Crystal record: ScIn3C3 (P-6m2)

The formula and the starting structure were drawn at random, so another structure may well be more stable.

The geometry is from r2SCAN (our DFT code, 500 eV cutoff) under symmetry constraints. Values from PBEsol (our DFT code) and the machine-learned potential PET-OMat-S follow a separate relaxation.

Computing times, on virtual CPUs of a shared Intel Xeon (Granite Rapids) server
Method | k-points | One run
r2SCAN (our DFT code) | 12×12×4 | 94 s on 1 CPU
r2SCAN (VASP) | 12×12×4 | not given
PBEsol (our DFT code) | 12×12×4 | 63 s on 1 CPU
PET-OMat-S | n/a | under 1 s on 1 CPU
One run is the wall time to compute the 7-atom cell from scratch, at fixed geometry with those k-points, plus any analysis of its bands, orbitals and charges, which differs between methods.

The formation energy's elemental references include diamond-cubic C. The density of states is a broadened average over interpolated bands, and can be 20% or more from the value at the Fermi level itself.

The crystal is hexagonal (P-6m2). Its primitive cell in extended XYZ format, in Å:
7
Lattice="3.8035 0 0 -1.9018 3.2939 0 0 0 9.9881" pbc="T T T"
C 0 2.196 0
C 1.902 1.098 2.889
C 1.902 1.098 7.099
Sc 1.902 1.098 4.994
In 0 0 0
In 0 2.196 2.492
In 0 2.196 7.496

At 0 K, PBEsol finds no imaginary vibration at the zone centre. In r2SCAN it is unstable against its elements.

Property | r2SCAN | PBEsol | PET-OMat-S
Formation energy (eV/atom) | 0.852 | 0.968 | 0.933
Volume per atom (Å³) | 17.88 | 17.48 | 18.30
Bulk modulus (GPa) | n/a | 93 | 80
Density of states at E_F (states/eV per atom) | 0.65 | 0.65 | n/a
Shear modulus (GPa) | n/a | 23 | 23
Debye temperature from elasticity (K) | n/a | 260 | 261
Highest phonon at Γ (cm⁻¹) | n/a | 522 | 508

It has no band gap in r2SCAN.